Relaxed point defects in ZrNi3Zn9 (C2/m)

Each is one defect in a periodic cell, named by the atoms that it adds and removes. Nearby atoms may have rearranged, and its site needn't be the most stable one. Unless it was free, the lattice is the bulk crystal's, which may come from another functional.

One interstitial H atom (HNi9Zn27Zr3), relaxed in r2SCAN with the lattice free:
40
Lattice="-0.0558 5.9867 -6.0319 -7.2972 0 6.0331 -14.4828 0 24.1299" pbc="T T T"
Zn -2.424 1.288 1.26
Zn -4.857 4.639 1.255
Zn -4.95 2.069 2.025
Ni -8.55 5.949 2.977
Zn -6.098 5.949 2.975
Zn -7.246 2.067 3.964
Zn -4.806 3.871 3.981
Zn -4.868 1.288 4.712
Zn -7.322 4.646 4.729
Zr -7.295 0.032 6.002
Ni -8.52 2.955 6.001
Ni -6.07 2.955 6.003
Zn -7.268 4.646 7.275
Zn -7.344 2.067 8.041
Zn -9.784 3.871 8.024
Ni -10.943 5.959 9.019
Zn -9.639 2.069 9.98
Zn -7.266 1.27 10.738
Zn -9.733 4.639 10.75
Zr -9.685 0 12.035
Ni -10.913 2.947 12.031
Zn -12.117 1.284 13.32
Zn -9.744 2.07 14.091
Zn -12.18 3.872 14.051
Zn -15.789 5.949 15.063
Ni -13.337 5.949 15.061
Zn -12.031 2.07 16.011
Zn -14.464 3.853 15.955
Zr -12.09 0 18.066
Ni -15.79 2.923 18.074
Ni -13.283 2.923 18.06
H -14.536 3.913 18.067
Zn -16.98 4.647 19.344
Zn -14.509 1.27 19.363
Zn -14.608 3.853 20.179
Zn -18.185 5.96 21.084
Zn -16.892 3.872 22.084
Zn -16.955 1.284 22.814
Zn -19.39 4.647 22.824
Ni -18.16 2.947 24.103
